Relaxed structures from a DFT study of Hf at the (10-11)[1-210] symmetric tilt grain boundary in hcp Ru

They can include metastable forms and reference structures, such as a clean host or a free molecule. Learned potentials proposed many of the starting structures, and made any amorphous part.

A slab (HfRu139), relaxed in r2SCAN with the first 20 atoms held:
140
Lattice="6.7603 -4.8633 0 6.7603 4.8633 0 0 0 39.89" pbc="T T F"
Ru 7.432 -4.081 17.035
Ru 3.376 0.782 17.035
Ru 6.08 0.782 17.035
Ru 8.784 0.782 17.035
Ru 11.488 0.782 17.035
Ru 6.08 -2.662 18.92
Ru 8.784 -2.662 18.92
Ru 2.024 -0.418 18.92
Ru 4.728 -0.418 18.92
Ru 7.432 -0.418 18.92
Ru 10.136 -0.418 18.92
Ru 12.84 -0.418 18.92
Ru 4.728 2.201 18.92
Ru 7.432 2.201 18.92
Ru 10.136 2.201 18.92
Ru 7.432 -4.086 20.806
Ru 3.376 0.777 20.806
Ru 6.08 0.777 20.806
Ru 8.784 0.777 20.806
Ru 11.488 0.777 20.806
Ru 2.026 -0.714 6.504
Ru 4.73 -0.714 6.504
Ru 7.434 -0.714 6.504
Ru 10.138 -0.714 6.504
Ru 6.082 4.149 6.504
Ru 4.729 -3.371 6.784
Ru 7.433 -3.371 6.784
Ru 3.377 1.492 6.784
Ru 6.081 1.492 6.784
Ru 8.785 1.492 6.784
Ru 3.377 -1.837 8.44
Ru 6.081 -1.837 8.441
Ru 8.785 -1.837 8.441
Ru 4.729 3.026 8.44
Ru 7.433 3.026 8.44
Ru 2.024 0.4 8.765
Ru 4.728 0.4 8.765
Ru 7.432 0.4 8.765
Ru 10.136 0.4 8.765
Ru 12.84 0.4 8.765
Ru 4.729 -2.982 10.516
Ru 7.433 -2.982 10.516
Ru 3.376 1.882 10.516
Ru 6.081 1.882 10.516
Ru 8.785 1.882 10.516
Ru 3.377 -0.738 10.855
Ru 6.081 -0.738 10.855
Ru 8.785 -0.738 10.855
Ru 11.489 -0.738 10.855
Ru 7.433 4.125 10.855
Ru 6.081 -4.106 12.553
Ru 2.025 0.757 12.553
Ru 4.729 0.757 12.553
Ru 7.433 0.757 12.553
Ru 10.137 0.757 12.553
Ru 4.729 -1.863 12.904
Ru 7.433 -1.863 12.904
Ru 10.137 -1.863 12.904
Ru 6.081 3.001 12.904
Ru 8.785 3.001 12.904
Ru 0.672 -0.379 14.626
Ru 3.376 -0.379 14.626
Ru 6.081 -0.379 14.626
Ru 8.785 -0.379 14.626
Ru 11.489 -0.379 14.626
Ru 6.08 -2.995 14.942
Ru 8.785 -2.995 14.942
Ru 4.729 1.868 14.942
Ru 7.433 1.868 14.942
Ru 10.137 1.868 14.942
Ru 4.728 -1.507 16.642
Ru 7.432 -1.507 16.642
Ru 10.136 -1.507 16.642
Ru 6.08 3.357 16.642
Ru 8.784 3.357 16.642
Ru 4.727 -1.509 21.198
Ru 7.432 -1.508 21.198
Ru 10.136 -1.509 21.198
Ru 6.079 3.353 21.196
Ru 8.784 3.353 21.196
Ru 6.08 -2.999 22.894
Ru 8.785 -2.999 22.894
Ru 4.729 1.864 22.896
Ru 7.432 1.864 22.896
Ru 10.136 1.864 22.896
Ru 0.672 -0.381 23.218
Ru 3.376 -0.382 23.217
Ru 6.08 -0.382 23.216
Ru 8.783 -0.382 23.216
Ru 11.487 -0.382 23.217
Ru 4.729 -1.869 24.939
Ru 7.432 -1.87 24.939
Ru 10.135 -1.869 24.939
Ru 6.079 2.994 24.936
Ru 8.784 2.994 24.936
Ru 6.081 -4.113 25.279
Ru 2.022 0.75 25.279
Ru 4.727 0.753 25.283
Ru 7.431 0.752 25.282
Ru 10.136 0.753 25.283
Ru 3.375 -0.741 26.987
Ru 6.078 -0.74 26.987
Ru 8.786 -0.74 26.987
Ru 11.488 -0.741 26.987
Ru 7.432 4.125 26.99
Ru 4.723 -2.986 27.336
Ru 7.431 -2.989 27.338
Ru 3.379 1.877 27.335
Ru 6.081 1.879 27.329
Ru 8.782 1.879 27.33
Ru 2.026 0.388 29.038
Ru 4.731 0.373 29.036
Ru 7.431 0.381 29.041
Ru 10.133 0.373 29.036
Ru 12.836 0.388 29.038
Ru 3.375 -1.864 29.38
Ru 6.082 -1.857 29.379
Ru 8.78 -1.857 29.379
Ru 4.727 2.999 29.38
Ru 7.431 3.002 29.391
Ru 7.43 -3.351 31.137
Ru 4.738 -3.343 31.124
Ru 3.362 1.52 31.124
Ru 6.072 1.504 31.117
Ru 8.788 1.504 31.116
Ru 2.034 -0.722 31.429
Ru 4.718 -0.721 31.441
Ru 7.431 -0.741 31.448
Ru 10.143 -0.722 31.441
Ru 6.068 4.142 31.429
Ru 3.334 -2.203 33.122
Ru 6.067 -2.234 33.101
Ru 8.795 -2.234 33.102
Ru 7.432 2.521 33.1
Ru 4.768 2.66 33.121
Ru 3.408 0.438 33.394
Ru 6.062 0.392 33.394
Ru 8.801 0.392 33.394
Ru 11.456 0.438 33.394
Hf 0.671 0.233 33.73

A slab (HfRu139), relaxed in r2SCAN with the first 20 atoms held:
140
Lattice="6.7603 -4.8633 0 6.7603 4.8633 0 0 0 39.89" pbc="T T F"
Ru 7.432 -4.081 17.035
Ru 3.376 0.782 17.035
Ru 6.08 0.782 17.035
Ru 8.784 0.782 17.035
Ru 11.488 0.782 17.035
Ru 6.08 -2.662 18.92
Ru 8.784 -2.662 18.92
Ru 2.024 -0.418 18.92
Ru 4.728 -0.418 18.92
Ru 7.432 -0.418 18.92
Ru 10.136 -0.418 18.92
Ru 12.84 -0.418 18.92
Ru 4.728 2.201 18.92
Ru 7.432 2.201 18.92
Ru 10.136 2.201 18.92
Ru 7.432 -4.086 20.806
Ru 3.376 0.777 20.806
Ru 6.08 0.777 20.806
Ru 8.784 0.777 20.806
Ru 11.488 0.777 20.806
Ru 2.024 -0.716 6.504
Ru 4.728 -0.716 6.504
Ru 7.432 -0.716 6.504
Ru 10.137 -0.716 6.504
Ru 6.08 4.147 6.504
Ru 4.727 -3.374 6.784
Ru 7.431 -3.374 6.784
Ru 3.375 1.49 6.784
Ru 6.079 1.49 6.784
Ru 8.783 1.49 6.784
Ru 3.375 -1.839 8.44
Ru 6.079 -1.839 8.44
Ru 8.783 -1.839 8.44
Ru 4.727 3.024 8.44
Ru 7.431 3.024 8.44
Ru 2.022 0.398 8.765
Ru 4.726 0.398 8.765
Ru 7.43 0.398 8.765
Ru 10.134 0.398 8.765
Ru 12.839 0.398 8.765
Ru 4.727 -2.983 10.515
Ru 7.431 -2.983 10.515
Ru 3.375 1.88 10.515
Ru 6.079 1.88 10.515
Ru 8.783 1.88 10.515
Ru 3.376 -0.74 10.854
Ru 6.08 -0.74 10.854
Ru 8.784 -0.74 10.854
Ru 11.488 -0.74 10.854
Ru 7.432 4.124 10.854
Ru 6.08 -4.108 12.553
Ru 2.024 0.756 12.553
Ru 4.728 0.756 12.553
Ru 7.432 0.756 12.553
Ru 10.136 0.756 12.553
Ru 4.728 -1.864 12.904
Ru 7.432 -1.864 12.904
Ru 10.136 -1.864 12.904
Ru 6.08 2.999 12.904
Ru 8.784 2.999 12.904
Ru 0.672 -0.38 14.626
Ru 3.376 -0.38 14.626
Ru 6.08 -0.38 14.626
Ru 8.784 -0.38 14.626
Ru 11.488 -0.38 14.626
Ru 6.08 -2.996 14.942
Ru 8.784 -2.996 14.942
Ru 4.728 1.867 14.942
Ru 7.432 1.867 14.942
Ru 10.136 1.867 14.942
Ru 4.727 -1.507 16.642
Ru 7.432 -1.507 16.642
Ru 10.136 -1.507 16.642
Ru 6.079 3.356 16.642
Ru 8.784 3.356 16.642
Ru 4.728 -1.508 21.198
Ru 7.431 -1.508 21.198
Ru 10.136 -1.509 21.198
Ru 6.079 3.355 21.198
Ru 8.783 3.354 21.198
Ru 6.08 -2.998 22.898
Ru 8.785 -2.999 22.896
Ru 4.728 1.865 22.897
Ru 7.432 1.865 22.896
Ru 10.136 1.864 22.896
Ru 0.671 -0.381 23.217
Ru 3.375 -0.382 23.217
Ru 6.08 -0.382 23.218
Ru 8.784 -0.382 23.217
Ru 11.488 -0.381 23.217
Ru 4.728 -1.868 24.937
Ru 7.432 -1.868 24.937
Ru 10.137 -1.868 24.939
Ru 6.079 2.996 24.938
Ru 8.783 2.996 24.939
Ru 6.079 -4.111 25.283
Ru 2.023 0.754 25.283
Ru 4.726 0.751 25.285
Ru 7.432 0.751 25.284
Ru 10.135 0.754 25.283
Ru 3.374 -0.739 26.994
Ru 6.08 -0.744 26.992
Ru 8.785 -0.738 26.994
Ru 11.486 -0.739 26.985
Ru 7.433 4.124 26.986
Ru 4.727 -2.982 27.333
Ru 7.432 -2.983 27.333
Ru 3.374 1.877 27.333
Ru 6.08 1.874 27.334
Ru 8.785 1.878 27.333
Ru 2.021 0.391 29.049
Ru 4.73 0.385 29.029
Ru 7.429 0.386 29.029
Ru 10.138 0.391 29.048
Ru 12.839 0.376 29.037
Ru 3.378 -1.859 29.39
Ru 6.079 -1.868 29.391
Ru 8.78 -1.859 29.39
Ru 4.723 3 29.375
Ru 7.435 3 29.375
Ru 4.743 -3.354 31.121
Ru 7.413 -3.355 31.121
Ru 3.382 1.513 31.126
Ru 6.078 1.523 31.104
Ru 8.776 1.513 31.125
Ru 2.039 -0.725 31.445
Ru 4.728 -0.718 31.446
Ru 7.43 -0.717 31.445
Ru 10.12 -0.725 31.445
Ru 6.079 4.156 31.428
Ru 3.344 -2.307 33.11
Ru 8.813 -2.307 33.109
Ru 7.45 2.65 33.104
Ru 4.708 2.651 33.104
Ru 0.613 0.371 33.415
Ru 3.422 0.365 33.405
Ru 8.738 0.365 33.404
Ru 11.545 0.37 33.415
Ru 6.079 0.532 33.4
Hf 6.079 -2.058 33.513
